Relaxed point defects in MgNb4O10 (P1)

Each is one defect in a periodic cell, named by the atoms that it adds and removes. Nearby atoms may have rearranged, and its site needn't be the most stable one. Unless it was free, the lattice is the bulk crystal's, which may come from another functional.

Mg in place of one Nb atom (Mg6Nb19O50, charge +1), loosely relaxed in r2SCAN:
75
Lattice="7.4833 1.5726 6.2622 2.5916 -7.1868 -6.2938 7.6394 4.0335 -6.2729" pbc="T T T"
Mg 10.229 -3.167 -12.472
O 9.258 -2.537 -10.416
O 11.007 -0.706 -9.204
Nb 10.037 -2.557 -8.297
O 9.045 -4.087 -8.076
O 9.086 1.572 -8.081
O 8.543 -1.317 -8.018
O 13.559 -1.327 -8.024
O 12.024 0.385 -6.671
O 6.955 0.464 -6.66
O 6.913 -5.153 -6.618
O 10.86 -2.254 -6.553
O 5.811 -2.217 -6.595
Mg 12.691 -1.567 -6.274
Mg 7.583 -1.543 -6.27
O 8.475 -3.063 -5.375
O 13.515 -3.06 -5.324
O 9.064 -0.433 -5.32
O 8.507 2.499 -5.286
O 3.967 -6.052 -5.245
O 14.047 -0.44 -5.247
Nb 2.668 -4.627 -4.877
Nb 7.583 -4.647 -4.895
Nb 7.484 0.91 -4.896
Nb 12.697 0.94 -4.908
Nb 10.105 -1.85 -4.671
Mg 5.067 -1.848 -4.719
Nb 15.149 -1.972 -4.531
Nb 10.13 3.612 -4.546
O 6.787 -0.889 -4.151
O 11.693 -0.924 -4.184
O 11.015 1.73 -4.154
O 5.928 -3.769 -4.058
O 10.889 -3.714 -4.072
O 5.88 1.729 -4.127
O 8.415 0.87 -2.983
O 13.449 0.89 -2.974
O 8.393 -4.741 -2.916
O 9.139 -1.971 -2.928
O 14.042 -1.83 -2.856
O 3.299 0.854 -2.898
O 9.031 3.788 -2.85
O 4.066 -1.977 -2.835
Nb 9.964 1.913 -2.373
Nb 15.046 1.917 -2.396
Nb 4.989 -3.72 -2.336
Nb 4.865 1.91 -2.333
Nb 10.009 -3.801 -2.239
Nb 2.55 -0.996 -2.06
Nb 7.421 -0.927 -2.125
Nb 12.483 -0.952 -1.973
Nb 12.547 4.638 -1.995
O 6.516 -2.498 -1.776
O 10.965 0.27 -1.755
O 11.509 3.13 -1.778
O 11.5 -2.508 -1.736
O 5.904 0.24 -1.737
O 9.398 -3.651 -0.375
O 8.246 -0.639 -0.377
O 9.301 2.055 -0.391
O 3.221 -0.688 -0.311
O 13.296 4.923 -0.272
Mg 10.073 0.023 -0.024
Mg 5.023 0.072 0.019
O 5.899 -1.476 0.891
O 10.936 -1.468 0.918
O 11.392 1.253 0.995
O 6.392 1.176 1.052
Nb 10.039 2.479 1.307
Nb 7.525 -0.384 1.667
O 8.415 -2.275 2.069
O 4.049 0.65 2.126
O 9.08 0.665 2.121
O 6.437 -0.26 3.372
O 8.357 1.791 4.566

Mg in place of one Nb atom (Mg6Nb19O50, charge +3), loosely relaxed in r2SCAN:
75
Lattice="7.4833 1.5726 6.2622 2.5916 -7.1868 -6.2938 7.6394 4.0335 -6.2729" pbc="T T T"
O 9.27 -2.521 -10.524
O 10.892 -0.835 -9.299
Nb 10.165 -2.459 -8.344
O 9.104 -4.016 -8.169
O 13.533 -1.415 -8.032
O 8.514 -1.343 -8.016
O 9.132 1.494 -8.039
O 6.95 -5.131 -6.652
O 10.845 -2.256 -6.594
O 6.987 0.388 -6.613
O 5.807 -2.231 -6.527
O 11.908 0.41 -6.548
Mg 12.656 -1.49 -6.298
Mg 7.66 -1.58 -6.227
O 13.517 -3.035 -5.402
O 8.51 2.574 -5.388
O 4.009 -6.005 -5.286
O 8.496 -3.109 -5.325
O 9.006 -0.469 -5.217
O 14.02 -0.399 -5.208
Nb 7.408 -4.57 -4.885
Nb 12.62 0.953 -4.942
Nb 2.417 -4.57 -4.822
Nb 7.742 0.97 -4.76
Nb 10.095 3.792 -4.74
Nb 15.156 -1.964 -4.589
Nb 5.047 -1.837 -4.577
Nb 10.139 -1.979 -4.535
O 10.969 -3.904 -4.163
O 5.859 -3.7 -4.156
O 5.976 1.754 -4.204
O 6.661 -0.916 -4.126
O 11.672 -0.915 -4.099
O 10.937 1.895 -4.075
O 8.375 -4.784 -3.002
O 3.398 0.878 -3.005
O 4.062 -1.914 -2.912
O 9.009 -1.893 -2.861
O 14.072 -1.833 -2.893
O 8.464 0.923 -2.938
O 13.412 0.854 -2.864
O 9.176 3.647 -2.915
Nb 5.033 1.941 -2.353
Nb 9.972 -3.727 -2.344
Mg 4.891 -3.741 -2.237
Nb 14.927 1.836 -2.192
Nb 10.123 1.899 -2.223
Nb 2.414 -1.02 -2.072
Nb 7.413 -1.058 -1.993
Nb 12.538 -1.008 -2.003
Nb 12.463 4.766 -2.025
O 11.525 -2.531 -1.799
O 5.954 0.266 -1.76
O 11.619 3.077 -1.786
O 6.467 -2.526 -1.732
O 10.947 0.217 -1.721
O 9.415 -3.59 -0.355
O 9.438 1.981 -0.359
O 3.215 -0.643 -0.311
O 13.281 4.957 -0.336
O 8.232 -0.684 -0.234
Mg 10.021 -5.539 -0.02
Mg 10.039 0.009 0.034
Mg 5.022 0.077 -0.042
O 10.9 -1.501 0.942
O 5.855 -1.439 0.926
O 11.476 1.136 0.976
O 6.434 1.194 1.003
Nb 10.058 2.585 1.436
Nb 7.446 -0.226 1.585
O 9.128 0.622 2.1
O 4.085 0.664 2.064
O 8.287 -2.154 2.196
O 6.576 -0.407 3.375
O 8.394 1.784 4.515

Mg in place of one Nb atom (Mg6Nb19O50, charge -1), loosely relaxed in r2SCAN:
75
Lattice="7.4833 1.5726 6.2622 2.5916 -7.1868 -6.2938 7.6394 4.0335 -6.2729" pbc="T T T"
O 9.258 -2.521 -10.421
O 10.986 -0.721 -9.192
Nb 10.055 -2.514 -8.265
O 9.033 -4.046 -8.05
O 9.077 1.573 -8.076
O 8.526 -1.305 -8.007
O 13.537 -1.325 -8.004
O 11.983 0.381 -6.659
O 6.941 0.45 -6.651
O 6.89 -5.145 -6.622
O 10.847 -2.264 -6.557
O 5.859 -2.242 -6.602
Mg 2.62 -7.161 -6.291
Mg 7.63 -1.557 -6.244
Mg 12.654 -1.556 -6.248
O 13.558 -3.052 -5.376
O 8.483 -3.072 -5.309
O 9.032 -0.445 -5.257
O 14.055 -0.429 -5.259
O 8.506 2.53 -5.321
O 3.977 -6.048 -5.242
Nb 2.617 -4.65 -4.954
Nb 7.546 -4.665 -4.899
Nb 7.6 0.855 -4.91
Nb 12.695 0.922 -4.915
Mg 5.063 -1.866 -4.725
Nb 10.134 -1.998 -4.511
Nb 15.187 -1.986 -4.547
Nb 10.103 3.601 -4.541
O 10.997 -3.879 -4.154
O 11.713 -0.944 -4.188
O 11.011 1.723 -4.163
O 6.742 -0.895 -4.102
O 5.942 1.74 -4.124
O 5.904 -3.779 -4.039
O 13.441 0.891 -2.969
O 8.368 -4.734 -2.928
O 14.059 -1.823 -2.886
O 3.353 0.85 -2.932
O 8.404 0.912 -2.942
O 4.038 -1.992 -2.839
O 9.067 -1.817 -2.8
O 9.033 3.787 -2.835
Nb 9.982 -3.707 -2.387
Nb 4.909 1.926 -2.359
Nb 9.962 1.908 -2.381
Nb 15.04 1.936 -2.386
Nb 4.921 -3.703 -2.333
Nb 7.383 -0.956 -2.103
Nb 2.49 -0.939 -2.045
Nb 12.511 -0.94 -1.982
Nb 12.522 4.667 -1.989
O 11.522 -2.499 -1.796
O 11.523 3.131 -1.786
O 6.454 -2.511 -1.727
O 5.904 0.287 -1.704
O 10.982 0.264 -1.747
O 9.39 -3.638 -0.369
O 9.319 2.045 -0.406
O 3.23 -0.683 -0.311
O 8.214 -0.634 -0.344
O 13.323 4.935 -0.289
Mg 10.06 0.004 -0.022
Mg 5.016 0.071 0.024
O 5.882 -1.475 0.906
O 10.939 -1.49 0.891
O 11.419 1.21 0.959
O 6.372 1.18 1.057
Nb 10.094 2.482 1.271
Nb 7.528 -0.383 1.683
O 8.406 -2.273 2.091
O 4.036 0.65 2.125
O 9.111 0.626 2.08
O 6.425 -0.245 3.384
O 8.405 1.803 4.514

Mg in place of one O atom (Mg6Nb20O49, charge +2), loosely relaxed in r2SCAN:
75
Lattice="7.4833 1.5726 6.2622 2.5916 -7.1868 -6.2938 7.6394 4.0335 -6.2729" pbc="T T T"
O 9.245 -2.53 -10.446
O 10.903 -0.71 -9.226
Nb 10.004 -2.566 -8.274
O 9.038 -4.115 -8.051
O 9.044 1.556 -8.066
O 8.485 -1.348 -8.018
O 13.651 -1.167 -7.932
O 6.913 0.474 -6.668
O 12.091 0.578 -6.692
O 6.928 -5.174 -6.622
O 10.85 -2.217 -6.608
O 15.845 -2.103 -6.638
O 5.805 -2.247 -6.536
Mg 7.611 -1.536 -6.254
Mg 12.643 -1.546 -6.24
O 8.513 -3.058 -5.362
O 13.567 -3.066 -5.386
O 8.5 2.576 -5.367
O 3.937 -6.017 -5.268
O 9.017 -0.395 -5.27
O 14.116 -0.386 -5.333
Nb 7.617 0.93 -4.965
Nb 2.591 -4.666 -4.938
Nb 7.618 -4.678 -4.925
Nb 12.612 0.96 -4.891
Nb 10.119 -1.962 -4.583
Nb 15.167 -2.024 -4.524
Nb 10.092 3.643 -4.545
Nb 5.144 -1.977 -4.43
O 11.736 -0.935 -4.26
O 11.035 -3.842 -4.201
O 6.719 -0.897 -4.216
O 5.955 -3.894 -4.116
O 5.952 1.731 -4.116
O 10.973 1.751 -4.142
O 13.418 0.874 -2.961
O 9.034 -1.807 -2.878
O 14.046 -1.833 -2.868
O 3.317 0.867 -2.924
O 8.366 0.888 -2.943
O 8.35 -4.651 -2.836
O 3.972 -1.811 -2.792
O 9.01 3.802 -2.843
Nb 4.791 -3.725 -2.42
Nb 10.065 -3.649 -2.45
Nb 4.873 1.901 -2.354
Nb 9.943 1.928 -2.371
Nb 15.03 1.9 -2.371
Nb 7.492 -0.8 -2.056
Nb 12.499 4.602 -2.067
Nb 2.415 -0.921 -1.971
Nb 12.519 -0.9 -1.973
O 11.487 -2.453 -1.752
O 10.965 0.264 -1.769
O 5.875 0.176 -1.75
O 11.462 3.131 -1.735
Mg 7.418 -3.986 -0.749
O 9.274 -3.601 -0.389
O 9.359 1.969 -0.368
O 8.246 -0.749 -0.315
O 3.207 -0.641 -0.258
Mg 10.071 -5.585 -0.059
Mg 5.036 0.026 0.017
Mg 10.094 -0.003 -0.012
O 5.93 -1.504 0.904
O 10.969 -1.489 0.957
O 6.393 1.135 1.087
O 11.472 1.12 1.058
Nb 10.108 2.471 1.301
Nb 7.548 -0.404 1.736
O 8.398 -2.318 2.107
O 9.109 0.63 2.085
O 4.04 0.65 2.191
O 6.426 -0.256 3.41
O 8.363 1.846 4.498

Mg in place of one O atom (Mg6Nb20O49, charge +4), loosely relaxed in r2SCAN:
75
Lattice="7.4833 1.5726 6.2622 2.5916 -7.1868 -6.2938 7.6394 4.0335 -6.2729" pbc="T T T"
O 9.228 -2.545 -10.465
O 10.862 -0.779 -9.224
Nb 10.005 -2.612 -8.264
O 9.04 -4.163 -8.055
O 8.488 -1.372 -8.063
O 9.062 1.524 -8.103
O 13.655 -1.122 -7.941
O 6.859 0.429 -6.709
O 12.085 0.571 -6.733
O 6.909 -5.195 -6.606
O 10.811 -2.228 -6.587
O 15.844 -2.079 -6.647
O 5.78 -2.219 -6.537
Mg 7.63 -1.58 -6.32
Mg 12.618 -1.562 -6.255
O 8.504 -3.065 -5.361
O 13.555 -3.063 -5.379
O 8.498 2.551 -5.37
O 3.921 -6.019 -5.279
O 14.072 -0.417 -5.293
O 3.475 -3.08 -5.244
O 8.937 -0.398 -5.242
Nb 7.553 0.946 -5.053
Nb 2.554 -4.691 -4.965
Nb 7.615 -4.687 -4.934
Nb 12.604 0.957 -4.922
Nb 10.074 -1.948 -4.568
Nb 10.091 3.652 -4.56
Nb 15.146 -2.049 -4.491
Nb 5.098 -1.93 -4.497
O 11.683 -0.922 -4.253
O 11.004 -3.831 -4.206
O 5.934 1.703 -4.126
O 10.988 1.785 -4.138
O 6.026 -3.778 -4.008
O 6.691 -0.92 -4.03
O 13.397 0.873 -2.98
O 8.402 1.059 -2.961
O 3.335 0.831 -2.94
O 8.369 -4.694 -2.827
O 8.892 -1.929 -2.803
O 14.034 -1.87 -2.831
O 9.024 3.798 -2.847
O 4.132 -1.789 -2.729
Nb 4.688 -3.782 -2.474
Nb 10.069 -3.643 -2.435
Nb 15.032 1.87 -2.414
Nb 4.882 1.86 -2.34
Nb 10.124 2.049 -2.303
Nb 7.684 -0.462 -2.159
Nb 12.561 4.655 -2.112
Nb 2.43 -0.943 -1.981
Nb 12.503 -0.9 -1.991
O 10.921 0.249 -1.786
O 11.464 -2.441 -1.726
O 5.912 0.118 -1.711
O 11.546 3.156 -1.656
Mg 7.448 -4.14 -0.642
O 9.256 -3.588 -0.412
O 8.254 -0.632 -0.357
O 9.371 2 -0.357
O 3.202 -0.66 -0.269
Mg 5.041 -0.003 0.019
Mg 10.107 0.007 0.009
O 5.958 -1.527 0.885
O 11.481 1.125 1.017
O 6.393 1.135 1.085
Nb 10.08 2.495 1.327
Nb 7.562 -0.393 1.71
O 8.369 -2.339 2.061
O 9.146 0.605 2.084
O 4.028 0.667 2.193
O 6.453 -0.25 3.39
O 8.408 1.836 4.499
Mg 7.495 1.583 6.223

Mg in place of one O atom (Mg6Nb20O49, charge -2), loosely relaxed in r2SCAN:
75
Lattice="7.4833 1.5726 6.2622 2.5916 -7.1868 -6.2938 7.6394 4.0335 -6.2729" pbc="T T T"
Mg 10.199 -3.056 -12.454
O 9.231 -2.584 -10.451
O 10.969 -0.691 -9.164
Nb 9.977 -2.556 -8.304
O 9.047 1.503 -8.074
O 9.041 -4.117 -8.049
O 8.455 -1.349 -8.023
O 13.74 -1.141 -7.976
O 6.905 -5.192 -6.679
O 6.958 0.459 -6.669
O 10.801 -2.225 -6.594
O 15.894 -2.14 -6.626
O 11.959 0.528 -6.648
O 5.841 -2.258 -6.538
Mg 12.578 -1.46 -6.402
Mg 7.625 -1.507 -6.235
O 13.494 -2.964 -5.64
O 8.518 -3.065 -5.386
O 8.554 2.596 -5.392
O 9.076 -0.411 -5.264
O 14.037 -0.374 -5.3
O 3.993 -6.009 -5.227
Nb 7.629 -4.708 -5.014
Nb 7.695 0.946 -4.933
Nb 12.537 0.947 -4.886
Nb 2.693 -4.653 -4.747
Nb 15.041 -2.136 -4.564
Nb 10.124 -2.005 -4.56
Nb 5.098 -1.998 -4.478
Nb 10.13 3.624 -4.478
O 6.764 -0.932 -4.232
O 11.697 -0.931 -4.176
O 6.064 1.721 -4.172
O 6.067 -3.855 -4.131
O 11.081 -3.825 -4.133
O 10.935 1.723 -4.072
O 8.405 0.969 -2.98
O 8.436 -4.725 -2.932
O 8.982 -1.855 -2.9
O 13.994 -1.84 -2.864
O 13.383 0.875 -2.943
O 3.924 -1.781 -2.799
O 3.214 0.786 -2.804
O 9.018 3.827 -2.81
Nb 4.89 1.907 -2.483
Nb 10.039 -3.673 -2.376
Nb 5.07 -3.481 -2.391
Nb 15.013 1.911 -2.385
Nb 9.89 1.925 -2.269
Nb 7.261 -1.156 -2.149
Nb 12.552 4.653 -2.057
Nb 12.496 -0.889 -1.961
Nb 2.399 -0.935 -1.915
O 5.867 0.139 -1.844
O 11.505 3.171 -1.847
O 11.496 -2.46 -1.744
O 10.939 0.262 -1.687
Mg 7.419 -3.838 -0.583
O 8.148 -0.793 -0.386
O 9.323 -3.618 -0.318
O 9.445 2.037 -0.308
O 3.229 -0.688 -0.22
Mg 5.045 0.029 -0.069
Mg 9.974 0.077 0.04
O 5.846 -1.51 0.908
O 10.914 -1.455 0.881
O 6.412 1.116 0.987
O 11.512 1.184 1.089
Nb 10.256 2.588 1.467
Nb 7.552 -0.438 1.654
O 9.089 0.604 2.03
O 8.37 -2.341 2.066
O 4.07 0.671 2.127
O 6.429 -0.273 3.337
O 8.325 1.805 4.582

Mg in place of one O atom (Mg6Nb20O49, charge -4), loosely relaxed in r2SCAN:
75
Lattice="7.4833 1.5726 6.2622 2.5916 -7.1868 -6.2938 7.6394 4.0335 -6.2729" pbc="T T T"
Mg 10.204 -3.065 -12.449
O 9.27 -2.612 -10.464
O 11.038 -0.731 -9.166
Nb 10.002 -2.548 -8.327
O 8.478 -1.357 -8.096
O 9.051 -4.112 -8.05
O 9.011 1.495 -8.042
O 13.688 -1.164 -7.91
O 6.874 -5.15 -6.678
O 6.926 0.444 -6.684
O 10.804 -2.21 -6.605
O 15.883 -2.113 -6.618
O 12.091 0.598 -6.594
O 5.863 -2.292 -6.5
Mg 7.648 -1.513 -6.317
Mg 12.538 -1.352 -6.272
O 13.467 -2.929 -5.623
O 8.503 -3.056 -5.383
O 8.538 2.571 -5.384
O 9.059 -0.424 -5.305
O 14.142 -0.317 -5.252
O 4.029 -6.029 -5.235
Nb 7.606 -4.69 -4.993
Nb 7.653 0.913 -4.98
Nb 2.736 -4.642 -4.791
Nb 12.784 1.083 -4.752
Nb 15.044 -2.132 -4.56
Nb 10.135 -1.979 -4.569
Nb 10.131 3.58 -4.507
Nb 5.106 -2.002 -4.439
O 11.057 -3.832 -4.154
O 6.767 -0.933 -4.21
O 11.711 -0.938 -4.217
O 6.056 1.715 -4.186
O 6.033 -3.864 -4.092
O 11.063 1.759 -4.053
O 8.447 0.961 -3.024
O 8.372 -4.693 -2.877
O 8.986 -1.841 -2.905
O 13.977 -1.849 -2.854
O 3.902 -1.78 -2.793
O 3.207 0.799 -2.807
O 13.32 0.752 -2.79
O 9.032 3.78 -2.826
Nb 4.889 1.927 -2.497
Nb 14.969 1.917 -2.512
Nb 10.03 -3.663 -2.397
Nb 5.025 -3.49 -2.331
Nb 9.914 1.894 -2.283
Nb 7.266 -1.166 -2.111
Nb 2.333 -0.963 -1.971
Nb 12.5 4.647 -2.047
Nb 12.478 -0.923 -1.898
O 5.88 0.167 -1.872
O 11.526 3.129 -1.788
O 11.504 -2.536 -1.731
O 10.909 0.201 -1.65
Mg 7.446 -3.923 -0.654
O 8.2 -0.795 -0.413
O 9.332 -3.622 -0.322
O 3.168 -0.661 -0.256
O 9.447 2.042 -0.316
Mg 4.966 0.116 -0.157
Mg 9.937 0.092 0.112
O 5.852 -1.405 0.593
O 10.966 -1.45 0.836
O 6.355 1.151 1.028
O 11.509 1.188 1.101
Nb 10.246 2.592 1.467
Nb 7.424 -0.545 1.643
O 9.047 0.553 2.037
O 8.526 -2.32 2.093
O 4.04 0.672 2.165
O 6.389 -0.237 3.372
O 8.276 1.801 4.561

Mg in place of one O atom (Mg6Nb20O49, charge +3, atomic moments summing to 0.6 μB), loosely relaxed in r2SCAN:
75
Lattice="7.4833 1.5726 6.2622 2.5916 -7.1868 -6.2938 7.6394 4.0335 -6.2729" pbc="T T T"
O 9.236 -2.532 -10.45
O 10.895 -0.742 -9.222
Nb 10.005 -2.59 -8.266
O 9.042 -4.141 -8.05
O 9.055 1.54 -8.087
O 8.49 -1.357 -8.039
O 13.646 -1.155 -7.944
O 6.885 0.451 -6.691
O 12.098 0.576 -6.716
O 6.925 -5.186 -6.608
O 10.831 -2.22 -6.596
O 15.84 -2.084 -6.643
O 5.791 -2.226 -6.545
Mg 7.623 -1.559 -6.287
Mg 12.63 -1.549 -6.25
O 8.512 -3.062 -5.367
O 13.56 -3.059 -5.383
O 8.496 2.564 -5.363
O 3.927 -6.018 -5.274
O 8.981 -0.394 -5.251
O 14.1 -0.397 -5.324
Nb 2.57 -4.679 -4.956
Nb 7.583 0.934 -5.012
Nb 7.625 -4.681 -4.926
Nb 12.612 0.96 -4.907
Nb 10.096 -1.955 -4.573
Nb 10.09 3.647 -4.554
Nb 15.157 -2.032 -4.509
Nb 5.124 -1.936 -4.485
O 11.713 -0.93 -4.255
O 11.006 -3.846 -4.217
O 6.695 -0.893 -4.152
O 10.973 1.765 -4.15
O 5.988 -3.827 -4.073
O 5.945 1.721 -4.118
O 8.376 0.948 -2.954
O 13.409 0.871 -2.974
O 3.322 0.859 -2.935
O 8.352 -4.676 -2.826
O 8.946 -1.916 -2.838
O 14.045 -1.85 -2.847
O 4.051 -1.795 -2.783
O 9.01 3.792 -2.849
Nb 4.743 -3.743 -2.455
Nb 10.073 -3.644 -2.449
Nb 15.028 1.882 -2.392
Nb 4.882 1.878 -2.343
Nb 10.027 1.983 -2.343
Nb 7.598 -0.618 -2.065
Nb 12.523 4.626 -2.084
Nb 2.422 -0.932 -1.974
Nb 12.51 -0.908 -1.988
O 10.94 0.248 -1.781
O 11.484 -2.457 -1.731
O 5.863 0.126 -1.722
O 11.494 3.133 -1.705
Mg 7.43 -4.047 -0.722
O 9.266 -3.59 -0.403
O 9.367 1.987 -0.364
O 3.205 -0.653 -0.264
O 8.267 -0.683 -0.302
Mg 10.077 -5.595 -0.067
Mg 5.035 0.012 0.036
Mg 10.112 0.008 0.005
O 5.946 -1.511 0.913
O 10.968 -1.5 0.989
O 11.473 1.129 1.025
O 6.398 1.136 1.096
Nb 10.093 2.489 1.315
Nb 7.562 -0.395 1.74
O 8.385 -2.327 2.088
O 9.134 0.623 2.095
O 4.034 0.654 2.186
O 6.439 -0.251 3.413
O 8.387 1.837 4.503

Mg in place of one O atom (Mg6Nb20O49, charge -3, atomic moments summing to 0.8 μB), loosely relaxed in r2SCAN:
75
Lattice="7.4833 1.5726 6.2622 2.5916 -7.1868 -6.2938 7.6394 4.0335 -6.2729" pbc="T T T"
Mg 10.198 -3.09 -12.47
O 9.266 -2.611 -10.471
O 11.014 -0.711 -9.215
Nb 9.987 -2.566 -8.333
O 8.478 -1.357 -8.103
O 9.046 -4.116 -8.035
O 9.011 1.495 -8.041
O 13.674 -1.143 -7.901
O 6.87 -5.147 -6.666
O 6.917 0.44 -6.676
O 10.804 -2.187 -6.627
O 15.868 -2.109 -6.629
O 12.144 0.616 -6.629
O 5.861 -2.29 -6.487
Mg 7.654 -1.516 -6.326
Mg 12.542 -1.35 -6.243
O 13.476 -2.929 -5.626
O 8.497 -3.054 -5.376
O 8.54 2.563 -5.383
O 9.055 -0.42 -5.312
O 14.145 -0.31 -5.255
O 4.006 -6.042 -5.243
Nb 7.587 -4.679 -4.981
Nb 7.648 0.913 -4.982
Nb 2.682 -4.664 -4.86
Nb 12.815 1.094 -4.732
Nb 15.041 -2.131 -4.565
Nb 10.138 -1.965 -4.584
Nb 10.127 3.581 -4.508
Nb 5.137 -1.98 -4.424
O 11.064 -3.826 -4.171
O 6.773 -0.932 -4.191
O 11.717 -0.93 -4.232
O 6.059 1.719 -4.172
O 5.969 -3.882 -4.102
O 11.069 1.763 -4.07
O 8.438 0.915 -3
O 8.348 -4.661 -2.864
O 13.977 -1.851 -2.854
O 9.016 -1.832 -2.904
O 3.891 -1.818 -2.813
O 13.315 0.747 -2.788
O 3.206 0.781 -2.807
O 9.03 3.773 -2.826
Nb 4.878 1.917 -2.487
Nb 14.968 1.915 -2.507
Nb 10.032 -3.664 -2.419
Nb 4.908 -3.578 -2.332
Nb 9.915 1.879 -2.285
Nb 7.337 -1.075 -2.078
Nb 12.491 4.641 -2.051
Nb 2.329 -0.967 -1.966
Nb 12.486 -0.932 -1.886
O 5.897 0.187 -1.854
O 11.524 3.122 -1.794
O 11.494 -2.537 -1.73
O 10.922 0.203 -1.648
Mg 7.428 -3.942 -0.692
O 9.321 -3.615 -0.357
O 8.248 -0.761 -0.389
O 3.176 -0.66 -0.261
O 9.476 2.042 -0.319
Mg 4.977 0.115 -0.138
Mg 9.983 0.095 0.137
O 5.903 -1.411 0.576
O 10.981 -1.463 0.891
O 6.339 1.161 1.053
O 11.526 1.18 1.108
Nb 10.259 2.595 1.47
Nb 7.435 -0.522 1.656
O 9.059 0.56 2.05
O 8.504 -2.327 2.085
O 4.028 0.675 2.178
O 6.384 -0.233 3.385
O 8.273 1.794 4.551

Nb in place of one Mg atom (Mg4Nb21O50, charge +1), loosely relaxed in r2SCAN:
75
Lattice="7.4833 1.5726 6.2622 2.5916 -7.1868 -6.2938 7.6394 4.0335 -6.2729" pbc="T T T"
O 9.29 -2.545 -10.473
O 10.977 -0.659 -9.179
Nb 10.041 -2.522 -8.287
O 9.051 -4.062 -8.085
O 8.512 -1.327 -8.04
O 13.577 -1.324 -8.015
O 9.062 1.542 -8.043
O 6.916 -5.208 -6.644
O 5.817 -2.256 -6.571
O 10.847 -2.226 -6.567
O 6.915 0.438 -6.635
O 11.994 0.428 -6.639
Mg 7.618 -1.552 -6.297
Mg 12.678 -1.553 -6.286
O 8.499 -3.071 -5.394
O 13.54 -3.076 -5.369
O 8.427 2.594 -5.386
O 9.027 -0.432 -5.277
O 4.09 -5.978 -5.194
O 14.059 -0.458 -5.229
Nb 7.628 -4.69 -4.959
Nb 7.593 0.915 -4.938
Nb 12.685 0.915 -4.933
Nb 2.568 -4.638 -4.839
Nb 5.089 -2.002 -4.564
Nb 10.128 -1.943 -4.62
Nb 15.114 -2.029 -4.53
Nb 10.152 3.583 -4.526
O 5.967 -3.886 -4.152
O 10.943 -3.819 -4.186
O 11.699 -0.956 -4.182
O 6.668 -0.943 -4.211
O 5.955 1.717 -4.121
O 11.013 1.709 -4.135
O 8.382 -4.743 -2.966
O 8.378 0.857 -2.956
O 9.029 -1.868 -2.941
O 4.006 -1.838 -2.871
O 3.326 0.868 -2.918
O 13.397 0.862 -2.929
O 9.023 3.775 -2.861
O 14.049 -1.84 -2.847
Nb 4.959 -3.7 -2.364
Nb 4.902 1.89 -2.357
Nb 9.958 1.907 -2.375
Nb 14.97 1.91 -2.377
Nb 9.919 -3.698 -2.34
Nb 2.484 -1.007 -1.985
Nb 12.475 -0.955 -1.994
Nb 7.478 -0.914 -2.012
Nb 12.475 4.64 -2.032
O 6.473 -2.461 -1.809
O 11.481 -2.509 -1.784
O 5.925 0.236 -1.753
O 10.948 0.239 -1.757
O 11.512 3.103 -1.763
O 9.2 -3.417 -0.438
O 9.369 2.022 -0.361
O 3.246 -0.714 -0.27
O 8.256 -0.649 -0.306
O 13.355 4.922 -0.274
Nb 10.044 -5.274 0.022
Mg 5.052 0.013 0.001
Mg 10.075 0.031 -0.013
O 5.927 -1.497 0.921
O 10.975 -1.488 0.864
O 6.411 1.129 1.031
O 11.432 1.137 1.041
Nb 10.04 2.48 1.357
Nb 7.523 -0.4 1.743
O 9.094 0.649 2.139
O 8.386 -2.287 2.165
O 4.1 0.585 2.161
O 6.457 -0.224 3.445
O 8.431 1.856 4.556

Nb in place of one Mg atom (Mg4Nb21O50, charge +3), loosely relaxed in r2SCAN:
75
Lattice="7.4833 1.5726 6.2622 2.5916 -7.1868 -6.2938 7.6394 4.0335 -6.2729" pbc="T T T"
O 9.27 -2.54 -10.493
O 10.999 -0.679 -9.218
Nb 10.035 -2.554 -8.292
O 9.043 -4.079 -8.104
O 8.521 -1.332 -8.056
O 9.081 1.499 -8.079
O 13.583 -1.329 -8.042
O 12.009 0.425 -6.65
O 6.924 -5.208 -6.634
O 5.784 -2.229 -6.564
O 10.859 -2.231 -6.571
O 6.922 0.461 -6.642
Mg 7.605 -1.554 -6.323
Mg 12.696 -1.564 -6.303
O 8.503 -3.058 -5.417
O 13.551 -3.081 -5.353
O 8.479 2.576 -5.4
O 3.969 -6.041 -5.291
O 9.03 -0.429 -5.31
O 14.037 -0.468 -5.212
Nb 7.629 -4.661 -4.96
Nb 12.676 0.92 -4.935
Nb 7.549 0.951 -4.928
Nb 2.556 -4.566 -4.759
Nb 10.107 -1.871 -4.674
Nb 5.114 -1.946 -4.564
Nb 15.098 -2.008 -4.488
Nb 10.176 3.581 -4.497
O 5.967 -3.857 -4.172
O 6.706 -0.928 -4.196
O 11.684 -0.94 -4.165
O 10.93 -3.733 -4.14
O 5.924 1.712 -4.124
O 10.979 1.713 -4.141
O 8.384 -4.735 -2.952
O 9.092 -1.911 -2.958
O 8.388 0.851 -2.993
O 4.041 -1.833 -2.863
O 3.316 0.852 -2.901
O 13.403 0.872 -2.942
O 9.008 3.761 -2.867
O 14.046 -1.851 -2.811
Nb 5.018 -3.671 -2.356
Nb 9.945 1.89 -2.35
Nb 14.963 1.893 -2.368
Nb 9.93 -3.763 -2.258
Nb 4.884 1.857 -2.333
Nb 2.508 -1.047 -1.971
Nb 12.451 -0.97 -1.988
Nb 7.512 -0.914 -2.024
Nb 12.478 4.64 -2.045
O 6.53 -2.484 -1.812
O 11.484 -2.524 -1.755
O 5.956 0.218 -1.75
O 11.497 3.115 -1.799
O 10.933 0.239 -1.744
O 9.33 -3.43 -0.344
O 3.243 -0.72 -0.251
O 8.268 -0.648 -0.311
O 9.369 2.036 -0.346
O 13.324 4.962 -0.256
Nb 10.032 -5.378 -0.05
Mg 5.055 0.013 -0.001
Mg 10.077 0.054 0.01
O 5.926 -1.501 0.925
O 10.947 -1.464 0.93
O 6.411 1.133 1.037
O 11.429 1.162 1.062
Nb 10.01 2.504 1.385
Nb 7.518 -0.364 1.724
O 8.348 -2.293 2.116
O 9.097 0.646 2.133
O 4.068 0.634 2.151
O 6.435 -0.231 3.417
O 8.415 1.768 4.491
